Relaxed structures: P-3m1 Sb2Te(0001) on Pnma Sr3SiO(010)

10 cells of Sb2Te(0001) on 3 of Sr3SiO(010), with [1-100] along [001]; the film is strained by −1.2% and −4.8% in the plane and +4.7% along its normal. The learned potential PET-MAD placed the film on the substrate, for up to three pairs of terminations. DFT then relaxed up to 6 Å on each side of the interface, with the rest of the substrate held and the rest of the film rigid, and the same atoms of each slab alone.

The interface (30 O, 60 Sb, 30 Si, 90 Sr and 30 Te atoms), relaxed in r2SCAN+rVV10:
240
Lattice="0 7.1204 0 -21.3217 0 0 0 0 57.6" pbc="T T F"
O -17.694 3.911 7.034
O -10.587 3.911 7.034
O -3.479 3.911 7.034
Sr -15.83 5.003 7.233
Sr -8.723 5.003 7.233
Sr -1.616 5.003 7.233
Sr -19.294 5.37 7.286
Sr -12.187 5.37 7.286
Sr -5.08 5.37 7.286
Sr -17.852 2.804 9.074
Sr -10.744 2.804 9.074
Sr -3.637 2.804 9.074
Sr -14.308 0.597 9.345
Sr -7.201 0.597 9.345
Sr -0.094 0.597 9.345
Si -21.097 3.663 9.41
Si -13.99 3.663 9.41
Si -6.883 3.663 9.41
Si -17.49 6.901 9.377
Si -10.383 6.901 9.377
Si -3.275 6.901 9.377
Sr -15.804 5.107 11.502
Sr -8.697 5.107 11.502
Sr -1.59 5.107 11.502
Sr -19.331 5.497 11.489
Sr -12.223 5.497 11.489
Sr -5.116 5.497 11.489
O -21.303 0.048 11.817
O -14.195 0.048 11.817
O -7.088 0.048 11.817
O -17.754 3.507 11.884
O -10.647 3.507 11.884
O -3.54 3.507 11.884
Sr -16.202 1.578 12.161
Sr -9.095 1.578 12.161
Sr -1.988 1.578 12.161
Sr -19.721 1.992 12.166
Sr -12.614 1.992 12.166
Sr -5.507 1.992 12.166
Si -17.885 0.025 14.361
Si -10.778 0.025 14.361
Si -3.671 0.025 14.361
Si -14.331 3.535 14.361
Si -7.224 3.535 14.361
Si -0.117 3.535 14.361
Sr -17.724 3.958 14.361
Sr -10.617 3.958 14.361
Sr -3.509 3.958 14.361
Sr -21.277 6.723 14.361
Sr -14.17 6.723 14.361
Sr -7.063 6.723 14.361
Sr -16.168 1.602 16.585
Sr -9.061 1.602 16.585
Sr -1.954 1.602 16.585
Sr -19.722 1.958 16.585
Sr -12.614 1.958 16.585
Sr -5.507 1.958 16.585
O -14.214 0 16.875
O -7.107 0 16.875
O 0 0 16.875
O -17.768 3.56 16.875
O -10.661 3.56 16.875
O -3.554 3.56 16.875
Sr -15.815 5.162 17.165
Sr -8.707 5.162 17.165
Sr -1.6 5.162 17.165
Sr -19.368 5.519 17.165
Sr -12.261 5.519 17.165
Sr -5.154 5.519 17.165
Sr -14.259 0.398 19.389
Sr -7.152 0.398 19.389
Sr -0.044 0.398 19.389
Sr -17.812 3.163 19.389
Sr -10.705 3.163 19.389
Sr -3.598 3.163 19.389
Si -21.205 3.585 19.389
Si -14.098 3.585 19.389
Si -6.99 3.585 19.389
Si -17.651 7.096 19.389
Si -10.544 7.096 19.389
Si -3.437 7.096 19.389
Sr -15.815 5.162 21.613
Sr -8.707 5.162 21.613
Sr -1.6 5.162 21.613
Sr -19.368 5.519 21.613
Sr -12.261 5.519 21.613
Sr -5.154 5.519 21.613
O -14.214 0 21.903
O -7.107 0 21.903
O 0 0 21.903
O -17.768 3.56 21.903
O -10.661 3.56 21.903
O -3.554 3.56 21.903
Sr -16.168 1.602 22.193
Sr -9.061 1.602 22.193
Sr -1.954 1.602 22.193
Sr -19.722 1.958 22.193
Sr -12.614 1.958 22.193
Sr -5.507 1.958 22.193
Si -17.885 0.025 24.418
Si -10.778 0.025 24.418
Si -3.671 0.025 24.418
Si -14.331 3.535 24.418
Si -7.224 3.535 24.418
Si -0.117 3.535 24.418
Sr -17.724 3.958 24.418
Sr -10.617 3.958 24.418
Sr -3.509 3.958 24.418
Sr -21.277 6.723 24.418
Sr -14.17 6.723 24.418
Sr -7.063 6.723 24.418
Sr -16.05 1.708 26.748
Sr -19.584 1.776 26.694
Sr -12.45 1.79 26.711
Sr -5.373 1.842 26.748
Sr -8.946 1.771 26.776
Sr -1.856 1.751 26.798
O -17.8 3.539 26.864
O -10.664 3.583 26.86
O -3.594 3.592 26.889
O -14.229 7.047 26.928
O -7.124 0.003 27.014
O -0.038 7.067 26.973
Sr -19.557 5.279 27.108
Sr -12.413 5.306 27.097
Sr -15.993 5.23 27.173
Sr -8.889 5.308 27.208
Sr -1.807 5.273 27.206
Sr -5.321 5.371 27.197
Si -17.825 0.015 29.004
Si -14.146 3.372 29.036
Si -10.698 0.073 29.14
Si -3.555 0.082 29.212
Si -21.305 3.433 29.171
Si -7.112 3.547 29.248
Sr -14.142 0.145 29.467
Sr -21.289 0.156 29.488
Sr -7.127 0.315 29.583
Sr -17.992 3.159 29.697
Sr -10.79 3.309 29.814
Sr -3.767 3.308 29.834
O -17.174 3.961 31.654
O -2.921 4.109 31.795
O -10.195 4.292 31.781
Sr -17.712 6.111 31.916
Sr -15.079 3.294 32.069
Sr -0.928 3.23 32.236
Sr -11.129 6.306 32.21
Sr -8.066 3.932 32.319
Sr -3.448 6.216 32.262
Te -14.51 6.524 32.621
Te -20.178 1.769 34.74
Te -11.673 1.757 34.723
Te -3.141 1.768 34.672
Te -7.539 1.669 34.768
Te -5.438 5.265 34.793
Te -1.007 5.4 34.762
Te -15.931 1.777 34.968
Sb -13.507 5.225 34.972
Te -18.027 5.298 35.039
Te -9.768 5.18 35.126
Sb -1.039 0.693 36.447
Sb -13.637 0.592 36.502
Sb -9.715 0.574 36.496
Sb -5.363 0.566 36.532
Sb -3.214 4.186 36.52
Sb -20.196 4.138 36.646
Sb -15.752 4.187 36.594
Sb -18.044 0.592 36.722
Sb -7.623 4.111 36.688
Te -3.18 6.59 38.439
Te -5.258 3.011 38.513
Te -1.091 3.036 38.499
Te -20.274 6.595 38.52
Te -7.414 6.595 38.491
Te -18.14 3.063 38.594
Te -15.964 6.637 38.583
Te -11.696 6.559 38.61
Te -9.571 3.04 38.653
Te -13.798 3.088 38.687
Sb -20.231 1.923 40.575
Sb -15.966 1.923 40.575
Sb -11.702 1.923 40.575
Sb -7.438 1.923 40.575
Sb -3.173 1.923 40.575
Sb -18.098 5.483 40.575
Sb -13.834 5.483 40.575
Sb -9.57 5.483 40.575
Sb -5.305 5.483 40.575
Sb -1.041 5.483 40.575
Te -18.1 0.754 42.327
Te -13.836 0.754 42.327
Te -9.572 0.754 42.327
Te -5.307 0.754 42.327
Te -1.043 0.754 42.327
Te -20.232 4.314 42.327
Te -15.968 4.314 42.327
Te -11.704 4.314 42.327
Te -7.439 4.314 42.327
Te -3.175 4.314 42.327
Sb -18.098 3.073 45.061
Sb -13.834 3.073 45.061
Sb -9.569 3.073 45.061
Sb -5.305 3.073 45.061
Sb -1.041 3.073 45.061
Sb -20.23 6.633 45.061
Sb -15.966 6.633 45.061
Sb -11.702 6.633 45.061
Sb -7.437 6.633 45.061
Sb -3.173 6.633 45.061
Sb -20.23 1.919 46.635
Sb -15.966 1.919 46.635
Sb -11.701 1.919 46.635
Sb -7.437 1.919 46.635
Sb -3.173 1.919 46.635
Sb -18.098 5.479 46.635
Sb -13.834 5.479 46.635
Sb -9.569 5.479 46.635
Sb -5.305 5.479 46.635
Sb -1.04 5.479 46.635
Sb -18.097 0.771 49.027
Sb -13.832 0.771 49.027
Sb -9.568 0.771 49.027
Sb -5.304 0.771 49.027
Sb -1.039 0.771 49.027
Sb -20.229 4.331 49.027
Sb -15.965 4.331 49.027
Sb -11.7 4.331 49.027
Sb -7.436 4.331 49.027
Sb -3.172 4.331 49.027
Sb -18.097 3.178 50.601
Sb -13.833 3.178 50.601
Sb -9.569 3.178 50.601
Sb -5.304 3.178 50.601
Sb -1.04 3.178 50.601
Sb -20.229 6.738 50.601
Sb -15.965 6.738 50.601
Sb -11.701 6.738 50.601
Sb -7.436 6.738 50.601
Sb -3.172 6.738 50.601

The strained slab of P-3m1 Sb2Te(0001) alone (60 Sb and 30 Te atoms), relaxed in r2SCAN+rVV10:
90
Lattice="0 7.1204 0 -21.3217 0 0 0 0 28.8" pbc="T T F"
Te -20.252 1.711 6.508
Te -15.987 1.711 6.508
Te -11.722 1.711 6.508
Te -7.458 1.711 6.508
Te -3.194 1.711 6.508
Te -18.119 5.271 6.508
Te -13.855 5.271 6.508
Te -9.59 5.271 6.507
Te -5.326 5.271 6.508
Te -1.062 5.271 6.508
Sb -18.118 0.554 8.232
Sb -13.853 0.554 8.232
Sb -9.589 0.554 8.232
Sb -5.325 0.554 8.231
Sb -1.061 0.554 8.232
Sb -20.251 4.115 8.232
Sb -15.986 4.115 8.231
Sb -11.721 4.115 8.231
Sb -7.457 4.115 8.232
Sb -3.193 4.115 8.232
Te -18.12 2.977 10.253
Te -13.855 2.977 10.253
Te -9.591 2.977 10.253
Te -5.327 2.977 10.253
Te -1.062 2.977 10.253
Te -20.252 6.537 10.253
Te -15.987 6.537 10.253
Te -11.723 6.537 10.253
Te -7.459 6.537 10.253
Te -3.195 6.537 10.253
Sb -20.251 1.845 12.263
Sb -15.987 1.845 12.263
Sb -11.723 1.845 12.263
Sb -7.458 1.845 12.263
Sb -3.194 1.845 12.263
Sb -18.119 5.405 12.263
Sb -13.855 5.405 12.263
Sb -9.591 5.405 12.263
Sb -5.326 5.405 12.263
Sb -1.062 5.405 12.263
Te -18.121 0.676 14.015
Te -13.857 0.676 14.015
Te -9.592 0.676 14.015
Te -5.328 0.676 14.015
Te -1.064 0.676 14.015
Te -20.253 4.236 14.015
Te -15.989 4.236 14.015
Te -11.725 4.236 14.015
Te -7.46 4.236 14.015
Te -3.196 4.236 14.015
Sb -18.119 2.995 16.75
Sb -13.855 2.995 16.75
Sb -9.59 2.995 16.75
Sb -5.326 2.995 16.75
Sb -1.062 2.995 16.75
Sb -20.251 6.555 16.75
Sb -15.987 6.555 16.75
Sb -11.722 6.555 16.75
Sb -7.458 6.555 16.75
Sb -3.194 6.555 16.75
Sb -20.251 1.841 18.323
Sb -15.986 1.841 18.323
Sb -11.722 1.841 18.323
Sb -7.458 1.841 18.323
Sb -3.193 1.841 18.323
Sb -18.119 5.401 18.323
Sb -13.854 5.401 18.323
Sb -9.59 5.401 18.323
Sb -5.326 5.401 18.323
Sb -1.061 5.401 18.323
Sb -18.117 0.693 20.715
Sb -13.853 0.693 20.715
Sb -9.589 0.693 20.715
Sb -5.324 0.693 20.715
Sb -1.06 0.693 20.715
Sb -20.25 4.253 20.715
Sb -15.985 4.253 20.715
Sb -11.721 4.253 20.715
Sb -7.457 4.253 20.715
Sb -3.192 4.253 20.715
Sb -18.118 3.1 22.289
Sb -13.854 3.1 22.289
Sb -9.589 3.1 22.289
Sb -5.325 3.1 22.289
Sb -1.06 3.1 22.289
Sb -20.25 6.66 22.289
Sb -15.986 6.66 22.289
Sb -11.721 6.66 22.289
Sb -7.457 6.66 22.289
Sb -3.193 6.66 22.289

The interface (30 O, 60 Sb, 30 Si, 90 Sr and 30 Te atoms), relaxed in r2SCAN+rVV10:
240
Lattice="0 7.1204 0 -21.3217 0 0 0 0 57.6" pbc="T T F"
O -17.694 3.911 7.099
O -10.587 3.911 7.099
O -3.479 3.911 7.099
Sr -15.83 5.003 7.299
Sr -8.723 5.003 7.299
Sr -1.616 5.003 7.299
Sr -19.294 5.37 7.351
Sr -12.187 5.37 7.351
Sr -5.08 5.37 7.351
Sr -17.852 2.804 9.139
Sr -10.744 2.804 9.139
Sr -3.637 2.804 9.139
Sr -14.308 0.597 9.411
Sr -7.201 0.597 9.411
Sr -0.094 0.597 9.411
Si -17.49 6.901 9.443
Si -10.383 6.901 9.443
Si -3.275 6.901 9.443
Si -21.097 3.663 9.475
Si -13.99 3.663 9.475
Si -6.883 3.663 9.475
Sr -15.804 5.107 11.567
Sr -8.697 5.107 11.567
Sr -1.59 5.107 11.567
Sr -19.331 5.497 11.554
Sr -12.223 5.497 11.554
Sr -5.116 5.497 11.554
O -21.303 0.048 11.883
O -14.195 0.048 11.883
O -7.088 0.048 11.883
O -17.754 3.507 11.95
O -10.647 3.507 11.95
O -3.54 3.507 11.95
Sr -16.202 1.578 12.227
Sr -9.095 1.578 12.227
Sr -1.988 1.578 12.227
Sr -19.721 1.992 12.231
Sr -12.614 1.992 12.231
Sr -5.507 1.992 12.231
Si -17.885 0.025 14.426
Si -10.778 0.025 14.426
Si -3.671 0.025 14.426
Si -14.331 3.535 14.426
Si -7.224 3.535 14.426
Si -0.117 3.535 14.426
Sr -17.724 3.958 14.426
Sr -10.617 3.958 14.426
Sr -3.509 3.958 14.426
Sr -21.277 6.723 14.426
Sr -14.17 6.723 14.426
Sr -7.063 6.723 14.426
Sr -16.168 1.602 16.65
Sr -9.061 1.602 16.65
Sr -1.954 1.602 16.65
Sr -19.722 1.958 16.65
Sr -12.614 1.958 16.65
Sr -5.507 1.958 16.65
O -14.214 0 16.94
O -7.107 0 16.94
O 0 0 16.94
O -17.768 3.56 16.94
O -10.661 3.56 16.94
O -3.554 3.56 16.94
Sr -15.815 5.162 17.23
Sr -8.707 5.162 17.23
Sr -1.6 5.162 17.23
Sr -19.368 5.519 17.23
Sr -12.261 5.519 17.23
Sr -5.154 5.519 17.23
Sr -14.259 0.398 19.454
Sr -7.152 0.398 19.454
Sr -0.044 0.398 19.454
Sr -17.812 3.163 19.454
Sr -10.705 3.163 19.454
Sr -3.598 3.163 19.454
Si -21.205 3.585 19.454
Si -14.098 3.585 19.454
Si -6.99 3.585 19.454
Si -17.651 7.096 19.454
Si -10.544 7.096 19.454
Si -3.437 7.096 19.454
Sr -15.815 5.162 21.679
Sr -8.707 5.162 21.679
Sr -1.6 5.162 21.679
Sr -19.368 5.519 21.679
Sr -12.261 5.519 21.679
Sr -5.154 5.519 21.679
O -14.214 0 21.969
O -7.107 0 21.969
O 0 0 21.969
O -17.768 3.56 21.969
O -10.661 3.56 21.969
O -3.554 3.56 21.969
Sr -16.168 1.602 22.259
Sr -9.061 1.602 22.259
Sr -1.954 1.602 22.259
Sr -19.722 1.958 22.259
Sr -12.614 1.958 22.259
Sr -5.507 1.958 22.259
Si -17.885 0.025 24.483
Si -10.778 0.025 24.483
Si -3.671 0.025 24.483
Si -14.331 3.535 24.483
Si -7.224 3.535 24.483
Si -0.117 3.535 24.483
Sr -17.724 3.958 24.483
Sr -10.617 3.958 24.483
Sr -3.509 3.958 24.483
Sr -21.277 6.723 24.483
Sr -14.17 6.723 24.483
Sr -7.063 6.723 24.483
Sr -19.586 1.816 26.737
Sr -16.068 1.718 26.792
Sr -1.867 1.744 26.807
Sr -12.488 1.832 26.789
Sr -5.377 1.828 26.806
Sr -8.961 1.723 26.867
O -17.783 3.553 26.931
O -3.57 3.58 26.942
O -10.691 3.57 26.966
O -0.023 7.092 27.004
O -14.236 7.096 27.062
O -7.117 7.08 27.073
Sr -19.501 5.333 27.178
Sr -5.291 5.349 27.207
Sr -1.769 5.254 27.238
Sr -15.974 5.248 27.262
Sr -8.872 5.244 27.295
Sr -12.399 5.368 27.256
Si -17.794 0.016 29.152
Si -10.647 0.044 29.239
Si -3.527 0.085 29.172
Si -21.23 3.487 29.183
Si -14.203 3.477 29.229
Si -7.034 3.454 29.218
Sr -0.004 0.215 29.459
Sr -7.046 0.177 29.615
Sr -14.289 0.277 29.607
Sr -17.925 3.147 29.72
Sr -10.915 3.212 29.834
Sr -3.718 3.299 29.863
O -17.392 4.088 31.744
O -2.79 4.109 31.833
O -10.17 4.021 31.861
Sr -18.506 5.994 31.961
Sr -0.789 3.195 32.136
Sr -8.065 3.346 32.146
Sr -3.214 6.278 32.104
Sr -15.223 3.809 32.155
Sr -10.851 6.12 32.173
Sb -19.36 1.624 34.622
Sb -10.838 1.655 34.645
Sb -2.374 1.577 34.74
Sb -0.128 5.299 34.685
Sb -15.108 1.549 34.764
Sb -6.557 1.551 34.774
Sb -13.076 5.214 34.771
Sb -4.637 5.128 34.866
Sb -17.145 5.22 34.92
Sb -8.632 5.283 34.856
Sb -0.175 2.759 36.203
Sb -17.251 2.724 36.301
Sb -12.967 2.751 36.267
Sb -8.725 2.752 36.273
Sb -2.352 6.277 36.285
Sb -19.37 6.396 36.335
Sb -10.878 6.386 36.292
Sb -4.473 2.716 36.371
Sb -15.074 6.352 36.486
Sb -6.597 6.36 36.508
Sb -17.252 0.343 38.723
Sb -12.97 0.35 38.718
Sb -8.738 0.347 38.715
Sb -4.436 0.338 38.72
Sb -0.198 0.349 38.688
Sb -19.383 3.9 38.701
Sb -15.116 3.894 38.694
Sb -10.852 3.901 38.708
Sb -6.586 3.895 38.702
Sb -2.318 3.895 38.707
Sb -19.381 1.483 40.282
Sb -15.116 1.483 40.282
Sb -10.852 1.483 40.282
Sb -6.588 1.483 40.282
Sb -2.323 1.483 40.282
Sb -17.248 5.043 40.282
Sb -12.984 5.043 40.282
Sb -8.72 5.043 40.282
Sb -4.455 5.043 40.282
Sb -0.191 5.043 40.282
Te -17.247 2.721 43.018
Te -12.983 2.721 43.018
Te -8.719 2.721 43.018
Te -4.454 2.721 43.018
Te -0.19 2.721 43.018
Te -19.379 6.281 43.018
Te -15.115 6.281 43.018
Te -10.851 6.281 43.018
Te -6.586 6.281 43.018
Te -2.322 6.281 43.018
Sb -17.247 0.325 44.768
Sb -12.983 0.325 44.768
Sb -8.718 0.325 44.768
Sb -4.454 0.325 44.768
Sb -0.19 0.325 44.768
Sb -19.379 3.885 44.768
Sb -15.115 3.885 44.768
Sb -10.851 3.885 44.768
Sb -6.586 3.885 44.768
Sb -2.322 3.885 44.768
Te -19.38 1.471 46.754
Te -15.115 1.471 46.754
Te -10.851 1.471 46.754
Te -6.587 1.471 46.754
Te -2.322 1.471 46.754
Te -17.247 5.031 46.754
Te -12.983 5.031 46.754
Te -8.719 5.031 46.754
Te -4.455 5.031 46.754
Te -0.19 5.031 46.754
Sb -17.241 2.623 48.779
Sb -12.977 2.623 48.779
Sb -8.713 2.623 48.779
Sb -4.448 2.623 48.779
Sb -0.184 2.623 48.779
Sb -19.373 6.183 48.779
Sb -15.109 6.183 48.779
Sb -10.845 6.183 48.779
Sb -6.58 6.183 48.779
Sb -2.316 6.183 48.779
Te -17.246 0.218 50.514
Te -12.982 0.218 50.514
Te -8.718 0.218 50.514
Te -4.453 0.218 50.514
Te -0.189 0.218 50.514
Te -19.378 3.778 50.514
Te -15.114 3.778 50.514
Te -10.85 3.778 50.514
Te -6.585 3.778 50.514
Te -2.321 3.778 50.514

The strained slab of P-3m1 Sb2Te(0001) alone (60 Sb and 30 Te atoms), relaxed in r2SCAN+rVV10:
90
Lattice="0 7.1204 0 -21.3217 0 0 0 0 28.8" pbc="T T F"
Sb -19.391 1.587 6.527
Sb -15.126 1.587 6.527
Sb -10.862 1.587 6.527
Sb -6.598 1.587 6.527
Sb -2.333 1.587 6.527
Sb -17.258 5.148 6.527
Sb -12.994 5.148 6.527
Sb -8.73 5.148 6.527
Sb -4.465 5.148 6.527
Sb -0.201 5.148 6.527
Sb -17.259 2.746 8.089
Sb -12.995 2.746 8.089
Sb -8.73 2.746 8.089
Sb -4.466 2.746 8.089
Sb -0.202 2.746 8.089
Sb -19.391 6.306 8.089
Sb -15.127 6.306 8.089
Sb -10.862 6.306 8.089
Sb -6.598 6.306 8.089
Sb -2.334 6.306 8.089
Sb -17.259 0.32 10.486
Sb -12.995 0.32 10.486
Sb -8.731 0.32 10.486
Sb -4.466 0.32 10.486
Sb -0.202 0.32 10.486
Sb -19.391 3.88 10.486
Sb -15.127 3.88 10.486
Sb -10.863 3.88 10.486
Sb -6.598 3.88 10.486
Sb -2.334 3.88 10.486
Sb -19.391 1.473 12.052
Sb -15.127 1.473 12.052
Sb -10.862 1.473 12.052
Sb -6.598 1.473 12.052
Sb -2.334 1.473 12.052
Sb -17.259 5.033 12.052
Sb -12.994 5.033 12.052
Sb -8.73 5.033 12.052
Sb -4.466 5.033 12.052
Sb -0.201 5.033 12.052
Te -17.258 2.71 14.789
Te -12.993 2.71 14.789
Te -8.729 2.71 14.789
Te -4.465 2.71 14.789
Te -0.2 2.71 14.789
Te -19.39 6.271 14.789
Te -15.126 6.271 14.789
Te -10.861 6.271 14.789
Te -6.597 6.271 14.789
Te -2.333 6.271 14.789
Sb -17.257 0.314 16.539
Sb -12.993 0.314 16.539
Sb -8.729 0.314 16.539
Sb -4.464 0.314 16.539
Sb -0.2 0.314 16.539
Sb -19.39 3.875 16.539
Sb -15.125 3.875 16.539
Sb -10.861 3.875 16.539
Sb -6.597 3.875 16.539
Sb -2.332 3.875 16.539
Te -19.39 1.46 18.524
Te -15.126 1.46 18.524
Te -10.861 1.46 18.524
Te -6.597 1.46 18.524
Te -2.333 1.46 18.524
Te -17.258 5.021 18.524
Te -12.994 5.021 18.524
Te -8.729 5.021 18.524
Te -4.465 5.021 18.524
Te -0.201 5.021 18.524
Sb -17.252 2.612 20.55
Sb -12.987 2.612 20.55
Sb -8.723 2.612 20.55
Sb -4.459 2.612 20.55
Sb -0.194 2.612 20.55
Sb -19.384 6.172 20.55
Sb -15.119 6.172 20.55
Sb -10.855 6.172 20.55
Sb -6.591 6.172 20.55
Sb -2.326 6.172 20.55
Te -17.257 0.208 22.285
Te -12.992 0.208 22.285
Te -8.728 0.208 22.285
Te -4.464 0.208 22.285
Te -0.199 0.208 22.285
Te -19.389 3.768 22.285
Te -15.124 3.768 22.285
Te -10.86 3.768 22.285
Te -6.596 3.768 22.285
Te -2.332 3.768 22.285
